Relaxed point defects in YAl7N8 (Cm)

Each is one defect in a periodic cell, named by the atoms that it adds and removes. Nearby atoms may have rearranged, and its site needn't be the most stable one. Unless it was free, the lattice is the bulk crystal's, which may come from another functional.

Fe in place of one Al atom (Al27FeN32Y4, charge -1, atomic moments summing to 3.7 μB), loosely relaxed in r2SCAN:
64
Lattice="-5.0444 6.3776 5.5567 5.0444 6.3776 -5.5567 -5.1376 6.3776 -5.5599" pbc="T T T"
Al -0.076 11.129 -8.293
N -0.814 9.566 -7.575
Al -2.695 9.59 -7.407
N -0.612 12.746 -7.358
Al -2.53 12.759 -7.363
Al -2.689 15.948 -7.387
N -3.229 9.711 -5.566
Al -0.063 6.338 -5.475
Y -5.067 6.417 -5.539
N 1.946 6.364 -5.502
Y -0.145 9.524 -5.527
Al -5.167 9.588 -5.471
N 2.076 9.564 -5.525
Y -5.136 12.74 -5.547
Al -0.074 12.746 -5.457
N -2.951 12.783 -5.514
N -3.168 15.927 -5.488
Al -5.163 15.951 -5.465
N -0.546 7.764 -4.452
Fe -2.572 7.967 -4.532
Al 2.503 7.989 -4.54
N -5.799 8.128 -4.465
N -5.812 11.031 -4.468
Al -2.571 11.198 -4.541
N -0.697 11.298 -4.456
Al -2.552 14.343 -4.535
N -5.765 14.479 -4.478
N -5.747 17.434 -4.48
N -3.2 4.766 -2.718
Al -0.04 4.813 -2.742
N 1.888 4.834 -2.73
Al -0.019 7.917 -2.724
N 1.902 7.941 -2.69
Al -5.14 8.021 -2.725
Al -5.134 11.125 -2.745
N -3.205 11.14 -2.708
Al -0.038 11.195 -2.728
Al -5.12 14.385 -2.742
N -3.198 14.379 -2.712
N -3.253 8.032 -2.555
N -0.766 6.363 -1.982
N -5.872 9.586 -1.991
N -0.745 12.756 -1.975
Al -2.508 3.195 -1.807
N -0.583 3.187 -1.81
Al -2.641 6.394 -1.824
Al -2.475 9.572 -1.794
N -0.551 9.562 -1.806
Al -7.562 12.738 -1.847
N -5.635 12.756 -1.836
Al -2.62 12.757 -1.827
Y -5.049 9.535 -0.015
N -7.947 12.653 -0.041
N -3.122 6.376 0.086
N -2.868 9.586 0.068
Al -2.542 4.751 1.012
Al -2.498 7.992 1.025
Al -7.578 11.154 1.008
Al -2.484 11.167 1.018
N -5.726 7.839 1.091
N -5.708 11.238 1.076
N -3.169 4.799 2.829
Al -5.087 7.94 2.825
N -3.159 7.949 2.843

Fe in place of one Al atom (Al27FeN32Y4, charge +1, atomic moments summing to 3.7 μB), loosely relaxed in r2SCAN:
64
Lattice="-5.0444 6.3776 5.5567 5.0444 6.3776 -5.5567 -5.1376 6.3776 -5.5599" pbc="T T T"
Al -0.08 11.144 -8.291
N -0.796 9.585 -7.54
Al -2.678 9.579 -7.414
Al -2.535 12.763 -7.371
N -0.603 12.771 -7.371
Al -2.686 15.955 -7.396
Al -0.062 6.311 -5.491
N -2.88 6.378 -5.537
N 1.911 6.394 -5.49
Y -0.088 9.509 -5.534
Al -5.181 9.57 -5.475
N -3.174 9.593 -5.512
N 2.101 9.564 -5.513
Al -0.068 12.75 -5.472
Y -5.142 12.756 -5.526
N -2.953 12.763 -5.521
Al -5.166 15.956 -5.459
N -3.161 15.957 -5.493
Fe -2.579 7.931 -4.522
Al 2.543 7.991 -4.541
N -5.769 8.092 -4.487
N -5.793 11.019 -4.471
Al -2.549 11.197 -4.531
N -0.671 11.27 -4.491
Al -2.551 14.336 -4.535
N -5.775 14.498 -4.466
N -5.765 17.436 -4.478
N -0.753 7.746 -4.424
N -3.201 4.767 -2.711
Al -0.029 4.81 -2.727
N 1.892 4.824 -2.713
Al -0.043 7.928 -2.669
Al -5.149 8.013 -2.742
N -3.196 8.018 -2.664
N 1.869 7.955 -2.725
Al -5.126 11.121 -2.746
N -3.203 11.142 -2.714
Al -0.037 11.2 -2.743
Al -5.113 14.402 -2.743
N -3.2 14.387 -2.714
N -0.755 6.364 -1.976
N -5.859 9.57 -2.007
N -0.765 12.751 -1.997
Al -7.551 12.768 -1.873
Al -2.497 3.192 -1.807
N -0.567 3.187 -1.803
Al -2.622 6.364 -1.811
Al -2.475 9.6 -1.796
N -0.557 9.573 -1.81
N -5.64 12.765 -1.816
Al -2.637 12.768 -1.839
Y -5.08 9.532 -0.006
N -2.893 9.585 0.046
Y -10.154 12.76 -0.019
N -3.113 6.384 0.077
Al -2.527 4.764 1.018
Al -2.507 8.001 1.018
Al -7.571 11.139 1.05
Al -2.504 11.159 1.024
N -5.729 7.827 1.089
N -5.713 11.263 1.089
Al -5.088 7.941 2.819
N -3.157 7.953 2.845
N -3.162 4.826 2.852

Fe in place of one Al atom (Al27FeN32Y4, charge +3, atomic moments summing to 1.9 μB), loosely relaxed in r2SCAN:
64
Lattice="-5.0444 6.3776 5.5567 5.0444 6.3776 -5.5567 -5.1376 6.3776 -5.5599" pbc="T T T"
Al -0.052 11.073 -8.352
N -0.808 9.583 -7.562
Al -2.678 9.57 -7.406
Al -2.593 12.764 -7.38
N -0.591 12.834 -7.406
Al -2.792 15.925 -7.396
Y -0.032 9.563 -5.565
N -2.997 6.368 -5.521
Al -0.066 6.374 -5.456
N 1.966 6.39 -5.478
Y 5 6.405 -5.546
N 2.18 9.537 -5.494
Al -5.096 9.636 -5.504
N -3.15 9.57 -5.491
N -2.93 12.759 -5.531
Al -5.151 15.938 -5.473
N -3.12 15.941 -5.507
Al -2.558 7.948 -4.613
N -0.708 7.842 -4.475
Al 2.439 7.976 -4.505
N -5.762 11.013 -4.454
Al -2.527 11.185 -4.546
N -0.661 11.295 -4.484
Al -2.548 14.331 -4.525
N -5.765 14.482 -4.473
N -5.769 17.412 -4.505
N -5.753 8.177 -4.353
Al -5.059 11.203 -2.77
N -3.205 4.733 -2.707
Al -0.045 4.819 -2.74
N 1.889 4.823 -2.706
Al -0.079 7.937 -2.739
N 1.849 7.94 -2.704
Fe -5.141 8.001 -2.736
N -3.304 7.989 -2.714
N -3.178 11.142 -2.711
Al -0.029 11.194 -2.739
Al -5.118 14.383 -2.738
N -3.197 14.374 -2.709
N -5.816 9.49 -2.125
N -0.804 6.386 -2.001
N -0.734 12.753 -1.996
Al -2.469 3.165 -1.807
N -0.542 3.185 -1.783
Al -2.653 6.306 -1.792
Al -2.473 9.632 -1.765
N -0.568 9.561 -1.811
N -5.645 12.733 -1.793
Al -7.583 12.752 -1.811
Al -2.609 12.772 -1.834
Y -0.005 6.391 -0.001
Y -5.125 9.567 -0.01
N -3.109 6.365 0.083
N -2.94 9.567 0.052
Al -5.069 6.399 0.169
Al -2.503 4.755 1.038
Al -2.504 7.996 1.033
Al -2.517 11.138 1.027
Al -7.601 11.185 1.018
N -5.711 7.867 1.103
N -5.722 11.283 1.08
Al -5.049 7.945 2.83
N -3.137 4.793 2.854
N -3.137 7.941 2.852

Fe in place of one Al atom (Al27FeN32Y4, charge -3, atomic moments summing to 2.3 μB), loosely relaxed in r2SCAN:
64
Lattice="-5.0444 6.3776 5.5567 5.0444 6.3776 -5.5567 -5.1376 6.3776 -5.5599" pbc="T T T"
Al -0.055 11.128 -8.288
N -0.798 9.563 -7.619
Al -2.683 9.61 -7.439
Al -2.693 15.953 -7.365
N -0.618 12.733 -7.345
Al -2.529 12.751 -7.345
N -3.233 9.908 -5.674
Y -5.013 6.5 -5.494
Al -5.111 9.53 -5.454
Y -0.419 9.486 -5.471
N 1.936 9.563 -5.524
Y -5.106 12.677 -5.525
N -2.926 12.806 -5.487
Al -0.05 12.755 -5.455
N -3.174 15.921 -5.473
Al -5.162 15.962 -5.466
Fe -2.652 8.052 -4.582
Al 2.37 7.988 -4.541
N -5.845 10.985 -4.467
Al -2.537 11.196 -4.505
Al -2.536 14.362 -4.538
N -5.732 14.457 -4.496
N -5.709 17.456 -4.48
N -0.424 7.672 -4.422
N -5.945 8.145 -4.428
N -0.662 11.37 -4.42
N 1.895 4.847 -2.773
Al -5.152 11.125 -2.753
N -3.184 4.761 -2.718
Al -0.037 4.799 -2.745
Al -0.011 7.9 -2.707
Al -5.176 8.016 -2.74
N -3.225 11.171 -2.694
Al -0.012 11.215 -2.71
Al -5.097 14.384 -2.748
N -3.18 14.38 -2.715
N 1.899 7.936 -2.634
N -3.312 8.01 -2.493
N -0.766 6.343 -1.958
N -5.88 9.595 -1.977
Al -2.441 9.553 -1.903
N -5.634 12.759 -1.864
N -0.724 12.775 -1.949
Al -2.549 3.193 -1.762
N -0.606 3.181 -1.797
Al -2.643 6.393 -1.827
N -0.517 9.567 -1.809
Al -7.555 12.745 -1.834
Al -2.603 12.763 -1.814
N -7.896 12.589 -0.058
Y -4.965 9.516 -0.043
N -2.781 9.589 0.036
N -3.106 12.713 0.03
N -3.109 6.375 0.087
Al -5.136 12.673 0.067
Al -2.585 4.711 0.998
Al -2.46 7.985 1.004
Al -7.566 11.138 0.995
Al -2.443 11.186 0.986
N -5.708 7.867 1.087
N -5.694 11.173 1.076
N -3.155 4.799 2.828
Al -5.084 7.955 2.831
N -3.151 7.96 2.817

Fe in place of one Al atom (Al27FeN32Y4, charge -2, atomic moments summing to 2.8 μB), loosely relaxed in r2SCAN:
64
Lattice="-5.0444 6.3776 5.5567 5.0444 6.3776 -5.5567 -5.1376 6.3776 -5.5599" pbc="T T T"
Al -0.066 11.131 -8.296
N -0.807 9.563 -7.596
Al -2.69 9.602 -7.415
N -0.613 12.74 -7.35
Al -2.528 12.763 -7.361
Al -2.693 15.945 -7.384
N -3.209 9.797 -5.59
Y -5.13 12.728 -5.55
Al -0.116 6.328 -5.478
N 1.927 6.356 -5.507
Y -4.988 6.467 -5.512
Y -0.238 9.505 -5.513
Al -5.132 9.572 -5.46
N 2.017 9.566 -5.53
Al -0.061 12.746 -5.453
N -2.946 12.805 -5.51
N -3.173 15.909 -5.487
Al -5.163 15.961 -5.466
Fe -2.727 7.974 -4.573
N -0.543 7.744 -4.452
Al 2.46 7.988 -4.549
N -5.85 8.148 -4.451
N -5.818 11.022 -4.475
Al -2.562 11.232 -4.532
Al -2.544 14.352 -4.533
N -5.752 14.475 -4.485
N -5.727 17.455 -4.484
N -0.689 11.32 -4.437
Al -5.136 11.121 -2.752
N -3.192 4.761 -2.717
Al -0.035 4.806 -2.742
N 1.893 4.844 -2.737
Al -0.031 7.909 -2.736
N 1.894 7.938 -2.68
Al -5.142 8.023 -2.733
N -3.202 11.147 -2.704
Al -0.03 11.204 -2.716
Al -5.106 14.383 -2.746
N -3.186 14.377 -2.711
N -3.279 8.042 -2.492
N -0.768 6.355 -1.979
N -5.879 9.592 -1.987
N -0.731 12.763 -1.953
Al -7.55 12.719 -1.858
N -5.626 12.754 -1.863
Al -2.518 3.195 -1.791
N -0.584 3.186 -1.797
Al -2.644 6.401 -1.831
Al -2.47 9.572 -1.796
N -0.55 9.564 -1.811
Al -2.609 12.759 -1.809
N -7.892 12.558 -0.081
Y -5.006 9.519 -0.037
N -3.113 6.376 0.093
N -2.832 9.594 0.083
Al -2.553 4.733 1.003
Al -2.483 7.991 1.031
Al -7.563 11.127 1.002
Al -2.465 11.188 1.011
N -5.716 7.846 1.093
N -5.689 11.194 1.08
N -3.169 4.787 2.814
Al -5.086 7.943 2.834
N -3.156 7.95 2.845

Fe in place of one Al atom (Al27FeN32Y4, atomic moments summing to 4.6 μB), loosely relaxed in r2SCAN:
64
Lattice="-5.0444 6.3776 5.5567 5.0444 6.3776 -5.5567 -5.1376 6.3776 -5.5599" pbc="T T T"
Al -0.081 11.131 -8.296
N -0.807 9.571 -7.565
Al -2.682 9.58 -7.412
Al -2.532 12.757 -7.366
N -0.61 12.752 -7.362
Al -2.685 15.947 -7.389
Y -5.121 6.389 -5.556
Y -0.071 9.558 -5.551
Y -5.141 12.752 -5.551
Al -0.063 6.353 -5.476
N 1.934 6.378 -5.493
Al -5.168 9.579 -5.469
N -3.179 9.637 -5.531
N 2.119 9.565 -5.517
N -2.953 12.768 -5.516
Al -0.071 12.754 -5.463
Al -5.165 15.946 -5.464
N -3.164 15.937 -5.488
N -0.644 7.811 -4.463
Fe -2.574 7.951 -4.53
Al 2.531 7.99 -4.535
N -5.778 8.112 -4.471
N -5.788 11.031 -4.469
Al -2.556 11.196 -4.535
N -0.684 11.293 -4.47
Al -2.554 14.335 -4.534
N -5.773 14.481 -4.473
N -5.764 17.421 -4.478
N -3.202 4.757 -2.71
Al -0.036 4.818 -2.738
N 1.888 4.824 -2.721
Al -0.029 7.935 -2.718
N 1.89 7.945 -2.705
Al -5.146 8.011 -2.727
Al -5.13 11.124 -2.74
N -3.204 11.134 -2.71
Al -0.037 11.197 -2.736
Al -5.123 14.387 -2.742
N -3.202 14.379 -2.71
N -3.233 8.005 -2.625
N -0.761 6.375 -1.995
N -5.862 9.575 -1.995
N -0.758 12.755 -1.994
Al -2.491 3.188 -1.808
N -0.565 3.189 -1.807
Al -2.633 6.373 -1.819
Al -2.48 9.575 -1.798
N -0.557 9.566 -1.809
Al -7.568 12.749 -1.839
N -5.645 12.757 -1.816
Al -2.63 12.757 -1.833
Y -5.076 9.554 -0.002
N -7.978 12.7 0.009
N -3.114 6.374 0.08
N -2.891 9.575 0.055
Al -2.521 4.759 1.022
Al -2.505 7.99 1.023
Al -7.589 11.152 1.028
Al -2.5 11.155 1.02
N -5.728 7.84 1.088
N -5.72 11.275 1.082
N -3.162 4.808 2.843
Al -5.085 7.939 2.821
N -3.158 7.945 2.848

Fe in place of one Al atom (Al27FeN32Y4, charge +2, atomic moments summing to 2.8 μB), loosely relaxed in r2SCAN:
64
Lattice="-5.0444 6.3776 5.5567 5.0444 6.3776 -5.5567 -5.1376 6.3776 -5.5599" pbc="T T T"
Al -0.059 11.075 -8.324
N -0.808 9.564 -7.556
Al -2.677 9.565 -7.401
Al -2.558 12.754 -7.375
N -0.569 12.76 -7.364
Al -2.757 15.934 -7.41
Y -0.044 9.569 -5.555
N -2.99 6.365 -5.518
Al -0.064 6.371 -5.463
N 1.962 6.396 -5.473
Y 5.006 6.412 -5.522
Al -5.122 9.643 -5.49
N -3.155 9.571 -5.488
N 2.158 9.56 -5.503
N -2.919 12.759 -5.525
Al -5.153 15.946 -5.47
N -3.123 15.936 -5.51
Al -2.559 7.947 -4.598
N -0.704 7.836 -4.478
Al 2.467 8.001 -4.51
N -5.76 11.068 -4.488
Al -2.536 11.184 -4.537
N -0.671 11.293 -4.46
Al -2.539 14.331 -4.523
N -5.768 14.486 -4.476
N -5.77 17.41 -4.49
N -5.77 8.201 -4.387
Al -5.091 11.189 -2.782
N -3.201 4.729 -2.715
Al -0.044 4.81 -2.746
N 1.89 4.82 -2.702
Al -0.067 7.932 -2.746
N 1.861 7.935 -2.703
Fe -5.137 7.988 -2.725
N -3.262 7.97 -2.704
N -3.192 11.14 -2.706
Al -0.032 11.2 -2.724
Al -5.124 14.377 -2.74
N -3.2 14.37 -2.71
N -5.844 9.534 -2.119
N -0.801 6.377 -2.019
N -0.737 12.759 -1.974
Al -2.475 3.17 -1.808
N -0.548 3.186 -1.787
Al -2.655 6.315 -1.804
Al -2.479 9.617 -1.774
N -0.568 9.555 -1.809
N -5.652 12.737 -1.797
Al -7.588 12.75 -1.81
Al -2.614 12.767 -1.828
Y 0.014 6.412 -0.027
Y -5.122 9.556 -0.03
N -3.114 6.374 0.078
N -2.937 9.568 0.05
Al -5.082 6.381 0.152
Al -2.499 4.774 1.024
Al -2.506 7.994 1.031
Al -2.517 11.138 1.029
Al -7.596 11.177 1.015
N -5.705 7.859 1.103
N -5.714 11.273 1.069
N -3.147 4.8 2.845
Al -5.056 7.944 2.835
N -3.142 7.94 2.853

Ni in place of one Al atom (Al27N32NiY4, charge -1, atomic moments summing to 1.8 μB), loosely relaxed in r2SCAN:
64
Lattice="-5.0444 6.3776 5.5567 5.0444 6.3776 -5.5567 -5.1376 6.3776 -5.5599" pbc="T T T"
Al -0.077 11.134 -8.298
N -0.806 9.568 -7.581
Al -2.687 9.583 -7.407
N -0.612 12.75 -7.356
Al -2.532 12.755 -7.362
Al -2.693 15.949 -7.387
N -3.191 9.671 -5.554
Y -5.141 12.747 -5.552
Y -5.051 6.417 -5.548
Al -0.099 6.351 -5.478
N 1.924 6.373 -5.5
Y -0.14 9.53 -5.533
Al -5.145 9.583 -5.468
N 2.076 9.563 -5.525
Al -0.073 12.745 -5.456
N -2.956 12.775 -5.511
N -3.173 15.93 -5.488
Al -5.169 15.956 -5.467
N -0.599 7.787 -4.461
Ni -2.578 7.954 -4.495
Al 2.512 7.986 -4.545
N -5.789 8.123 -4.468
N -5.802 11.027 -4.476
Al -2.57 11.186 -4.539
N -0.697 11.298 -4.456
Al -2.555 14.341 -4.538
N -5.764 14.482 -4.478
N -5.749 17.446 -4.486
N -3.199 4.767 -2.719
Al -0.036 4.811 -2.744
N 1.89 4.831 -2.725
Al -0.027 7.921 -2.732
N 1.899 7.94 -2.698
Al -5.141 8.024 -2.723
Al -5.134 11.128 -2.748
N -3.206 11.136 -2.707
Al -0.038 11.196 -2.73
Al -5.116 14.385 -2.745
N -3.195 14.379 -2.713
N -3.262 8.03 -2.53
N -0.765 6.365 -1.989
N -5.877 9.59 -1.996
N -0.75 12.755 -1.973
Al -2.505 3.196 -1.806
N -0.576 3.188 -1.805
Al -2.639 6.39 -1.815
Al -2.476 9.571 -1.794
N -0.552 9.561 -1.811
Al -7.56 12.741 -1.846
N -5.636 12.757 -1.843
Al -2.627 12.755 -1.823
Y -5.043 9.533 -0.023
N -7.93 12.656 -0.042
N -3.118 6.373 0.094
N -2.862 9.59 0.074
Al -2.537 4.746 1.015
Al -2.496 7.994 1.03
Al -7.573 11.156 1.006
Al -2.489 11.176 1.015
N -5.728 7.84 1.089
N -5.702 11.233 1.075
N -3.169 4.801 2.828
Al -5.09 7.94 2.824
N -3.162 7.949 2.845

Ni in place of one Al atom (Al27N32NiY4, charge +1, atomic moments summing to 1.7 μB), loosely relaxed in r2SCAN:
64
Lattice="-5.0444 6.3776 5.5567 5.0444 6.3776 -5.5567 -5.1376 6.3776 -5.5599" pbc="T T T"
Al -0.079 11.148 -8.293
N -0.793 9.586 -7.538
Al -2.677 9.578 -7.418
Al -2.536 12.761 -7.373
N -0.605 12.772 -7.37
Al -2.687 15.957 -7.396
Y -5.071 6.398 -5.557
N -2.849 6.377 -5.53
N 1.895 6.394 -5.489
Y -0.095 9.494 -5.525
Al -5.19 9.57 -5.472
N -3.189 9.599 -5.514
N 2.092 9.567 -5.512
Al -0.068 12.743 -5.472
Y -5.148 12.757 -5.524
N -2.956 12.76 -5.522
Al -5.166 15.964 -5.462
N -3.159 15.959 -5.493
Ni -2.567 7.974 -4.539
Al 2.533 7.988 -4.543
N -5.785 8.095 -4.486
N -5.799 11.02 -4.471
Al -2.548 11.199 -4.526
N -0.67 11.263 -4.488
Al -2.552 14.335 -4.534
N -5.772 14.505 -4.466
N -5.765 17.446 -4.482
N -0.758 7.726 -4.421
N -3.2 4.765 -2.713
Al -0.025 4.805 -2.728
N 1.895 4.822 -2.716
Al -0.048 7.925 -2.668
Al -5.148 8.013 -2.748
N -3.204 8.015 -2.669
N 1.866 7.954 -2.725
Al -5.127 11.12 -2.747
N -3.203 11.144 -2.715
Al -0.036 11.201 -2.736
Al -5.107 14.402 -2.743
N -3.196 14.386 -2.713
N -0.755 6.359 -1.976
N -5.86 9.569 -2.008
N -0.759 12.749 -1.978
Al -7.544 12.777 -1.867
Al -2.5 3.192 -1.805
N -0.57 3.186 -1.8
Al -2.623 6.366 -1.824
Al -2.474 9.599 -1.807
N -0.558 9.57 -1.814
N -5.635 12.764 -1.827
Al -2.634 12.767 -1.831
Y -5.076 9.517 -0.012
N -2.89 9.582 0.039
N -3.112 6.387 0.072
Al -5.126 12.68 0.059
Al -2.534 4.766 1.02
Al -2.504 8.002 1.017
Al -2.505 11.163 1.015
N -5.73 7.818 1.093
Al -7.561 11.145 1.053
N -5.702 11.244 1.088
Al -5.091 7.938 2.824
N -3.158 7.956 2.845
N -3.161 4.833 2.859

Ni in place of one Al atom (Al27N32NiY4, charge +3), loosely relaxed in r2SCAN:
64
Lattice="-5.0444 6.3776 5.5567 5.0444 6.3776 -5.5567 -5.1376 6.3776 -5.5599" pbc="T T T"
Al -0.068 11.154 -8.228
Al -2.659 9.612 -7.409
N -0.749 9.573 -7.431
Al -2.516 12.755 -7.338
N -0.602 12.778 -7.337
Y -4.918 6.413 -5.523
N 1.868 6.415 -5.49
N 1.976 9.54 -5.507
N -3.247 9.741 -5.536
Al -0.033 12.701 -5.464
N -3.004 12.787 -5.515
N -3.147 15.961 -5.484
Y -0.237 9.278 -5.38
Al -5.146 15.998 -5.398
N -1.887 7.243 -5.09
Al 2.538 7.997 -4.562
N -5.785 8.083 -4.505
N -5.852 10.994 -4.476
N -0.637 11.199 -4.502
Al -2.524 11.262 -4.534
Al -2.554 14.321 -4.527
N -5.742 14.513 -4.451
N -5.733 17.497 -4.443
Ni -2.783 8.434 -4.306
Al -5.089 11.087 -2.792
N -3.181 4.8 -2.72
Al 0.01 4.83 -2.746
N 1.919 4.845 -2.704
Al -5.199 8.01 -2.734
N 1.914 7.988 -2.719
N -3.167 11.172 -2.715
Al -0.027 11.235 -2.732
Al -5.06 14.421 -2.738
N -3.168 14.402 -2.709
N -3.258 8.087 -2.565
Al 0.115 8.01 -2.367
N -0.737 6.455 -2.082
N -5.836 9.588 -1.986
Al -7.484 12.755 -2.047
N -5.597 12.745 -1.911
N -0.718 12.764 -1.904
Al -2.538 3.205 -1.778
N -0.596 3.232 -1.811
Al -2.626 6.411 -1.837
Al -7.685 9.627 -1.824
N -0.537 9.624 -1.776
Al -2.453 9.654 -1.761
Al -2.591 12.797 -1.831
Al -5.022 12.478 -0.129
N -7.659 12.655 -0.052
Y -0.069 6.343 0.043
Y -5.032 9.427 0.001
Al -0.096 3.201 0.06
N -3.073 6.404 0.065
N -2.855 9.621 0.074
Al -2.589 4.735 0.991
Al -2.475 8.03 1.025
Al -2.474 11.193 1.041
N -5.73 7.762 1.122
Al -7.497 11.012 1.103
N -5.648 11.232 1.055
N -3.165 4.834 2.844
Al -5.096 7.957 2.85
N -3.142 7.975 2.866

Ni in place of one Al atom (Al27N32NiY4, charge -3), loosely relaxed in r2SCAN:
64
Lattice="-5.0444 6.3776 5.5567 5.0444 6.3776 -5.5567 -5.1376 6.3776 -5.5599" pbc="T T T"
Al -0.036 11.116 -8.267
N -0.781 9.549 -7.601
Al -2.686 9.564 -7.416
Al -2.5 12.749 -7.317
N -0.605 12.711 -7.332
Al -2.658 15.975 -7.331
N -3.2 9.928 -5.605
Y -5.115 12.666 -5.574
Y -5.142 6.481 -5.488
Y -0.396 9.439 -5.477
N 1.944 9.605 -5.543
Al -0.028 12.731 -5.451
N -2.941 12.82 -5.472
Al -5.142 15.943 -5.454
N -3.164 15.939 -5.451
Al -5.13 9.528 -5.436
Ni -2.943 8.074 -5.255
Al 2.199 7.971 -4.517
N -5.826 11.002 -4.456
Al -2.54 11.273 -4.499
N -5.708 14.424 -4.5
Al -2.538 14.371 -4.527
N -5.695 17.413 -4.452
N 0.122 7.707 -4.443
N -5.971 8.154 -4.415
N -0.663 11.311 -4.431
Al -0.035 4.822 -2.76
N -3.172 4.773 -2.707
N 1.898 4.84 -2.739
Al 0.058 7.913 -2.674
Al -5.179 8.038 -2.721
Al -5.136 11.132 -2.741
N -3.194 11.151 -2.704
Al 0.012 11.2 -2.717
Al -5.084 14.374 -2.745
N -3.167 14.37 -2.7
N 1.96 7.95 -2.522
N -3.354 8.048 -2.394
N -0.781 6.383 -2.008
N -5.861 9.625 -1.95
N -0.696 12.763 -1.987
Al -2.535 3.207 -1.763
N -0.589 3.197 -1.801
Al -2.66 6.428 -1.834
Al -2.467 9.549 -1.816
N -0.536 9.562 -1.818
Al -2.563 12.743 -1.835
Al -7.566 12.792 -1.796
N -5.618 12.764 -1.827
Y -4.947 9.504 -0.033
N -7.99 12.584 -0.021
N -2.99 12.628 -0.003
N -3.089 6.359 0.098
N -2.773 9.576 0.077
Al -5.002 12.654 0.056
Al -2.566 4.715 1.013
Al -2.447 7.966 0.999
Al -2.421 11.139 1.03
Al -7.569 11.16 1.022
N -5.712 7.845 1.082
N -5.684 11.211 1.051
N -3.141 4.806 2.848
Al -5.065 7.954 2.824
N -3.151 7.96 2.762

Ni in place of one Al atom (Al27N32NiY4, charge -2, atomic moments summing to 1 μB), loosely relaxed in r2SCAN:
64
Lattice="-5.0444 6.3776 5.5567 5.0444 6.3776 -5.5567 -5.1376 6.3776 -5.5599" pbc="T T T"
Al -0.046 11.12 -8.285
N -0.801 9.554 -7.596
Al -2.693 9.596 -7.435
Al -2.647 15.965 -7.357
N -0.594 12.729 -7.348
Al -2.5 12.755 -7.336
N 1.968 9.616 -5.561
N -3.2 9.734 -5.596
Y -5.112 6.473 -5.502
Y -0.326 9.454 -5.488
Al -5.178 9.56 -5.452
Al -0.049 12.73 -5.454
N -2.944 12.779 -5.49
N -3.148 15.946 -5.472
Al -5.129 15.954 -5.466
Ni -2.915 8.021 -4.474
Al 2.225 7.967 -4.54
N -5.968 8.153 -4.456
N -5.814 11.028 -4.472
Al -2.563 11.203 -4.533
Al -2.536 14.353 -4.537
N -5.725 14.458 -4.494
N -5.703 17.426 -4.474
N 0.092 7.717 -4.449
N -0.681 11.295 -4.444
Al -0.039 4.831 -2.767
Al -5.185 8.032 -2.753
Al -5.125 11.136 -2.752
N -3.18 4.778 -2.73
N 1.897 4.845 -2.746
Al 0.06 7.917 -2.681
N -3.193 11.132 -2.722
Al 0.001 11.196 -2.727
Al -5.091 14.38 -2.749
N -3.173 14.37 -2.715
N 1.966 7.948 -2.55
N -3.292 8.035 -2.512
N -0.777 6.384 -2.009
N -5.84 9.613 -1.976
N -0.695 12.76 -1.989
Al -2.565 12.738 -1.855
Al -2.529 3.208 -1.792
N -0.583 3.196 -1.815
Al -2.647 6.402 -1.829
Al -2.457 9.559 -1.811
N -0.533 9.564 -1.813
Al -7.559 12.754 -1.816
N -5.62 12.763 -1.836
Y 0.011 6.337 -0.015
Y -5.004 9.525 -0.016
N -3.003 12.632 -0.02
N -7.961 12.694 -0.027
Al -5.001 12.666 0.046
N -3.104 6.381 0.09
N -2.822 9.562 0.067
Al -2.559 4.731 0.999
Al -2.463 7.976 1.02
Al -2.433 11.141 1.004
Al -7.57 11.196 0.995
N -5.697 11.238 1.048
N -5.711 7.837 1.08
N -3.14 4.803 2.836
Al -5.07 7.948 2.818
N -3.143 7.957 2.827

Ni in place of one Al atom (Al27N32NiY4, atomic moments summing to 2.6 μB), loosely relaxed in r2SCAN:
64
Lattice="-5.0444 6.3776 5.5567 5.0444 6.3776 -5.5567 -5.1376 6.3776 -5.5599" pbc="T T T"
Al -0.083 11.133 -8.295
N -0.805 9.571 -7.56
Al -2.68 9.576 -7.41
Al -2.534 12.757 -7.367
N -0.61 12.755 -7.363
Al -2.685 15.948 -7.391
Al -0.081 6.344 -5.481
Y -5.09 6.401 -5.547
N 1.917 6.38 -5.491
Y -0.083 9.546 -5.543
Al -5.169 9.575 -5.466
N -3.184 9.63 -5.523
N 2.107 9.565 -5.517
Y -5.144 12.753 -5.548
N -2.955 12.765 -5.515
Al -0.07 12.751 -5.463
N -3.164 15.942 -5.489
Al -5.168 15.953 -5.465
N -0.658 7.795 -4.458
Ni -2.554 7.97 -4.543
Al 2.526 7.987 -4.538
N -5.787 8.111 -4.474
N -5.792 11.029 -4.472
Al -2.556 11.195 -4.529
N -0.683 11.29 -4.467
Al -2.555 14.336 -4.534
N -5.771 14.487 -4.472
N -5.765 17.431 -4.48
N -3.203 4.757 -2.712
Al -0.033 4.812 -2.737
N 1.89 4.821 -2.716
Al -0.036 7.93 -2.713
N 1.884 7.945 -2.707
Al -5.142 8.012 -2.737
Al -5.131 11.124 -2.744
N -3.204 11.137 -2.709
Al -0.038 11.199 -2.73
Al -5.118 14.389 -2.742
N -3.199 14.379 -2.71
N -3.23 8.006 -2.642
N -0.76 6.368 -1.992
N -5.862 9.573 -1.999
N -0.756 12.754 -1.978
Al -2.495 3.191 -1.807
N -0.567 3.188 -1.803
Al -2.632 6.374 -1.832
Al -2.479 9.576 -1.806
N -0.557 9.565 -1.811
Al -7.56 12.755 -1.842
N -5.642 12.757 -1.824
Al -2.63 12.759 -1.826
Y -5.075 9.544 -0.005
N -7.949 12.708 0.012
N -3.114 6.379 0.075
N -2.889 9.577 0.05
Al -2.525 4.761 1.019
Al -2.504 7.993 1.022
Al -7.581 11.155 1.033
Al -2.502 11.161 1.018
N -5.729 7.834 1.091
N -5.713 11.26 1.084
N -3.162 4.813 2.846
Al -5.088 7.938 2.825
N -3.159 7.947 2.848
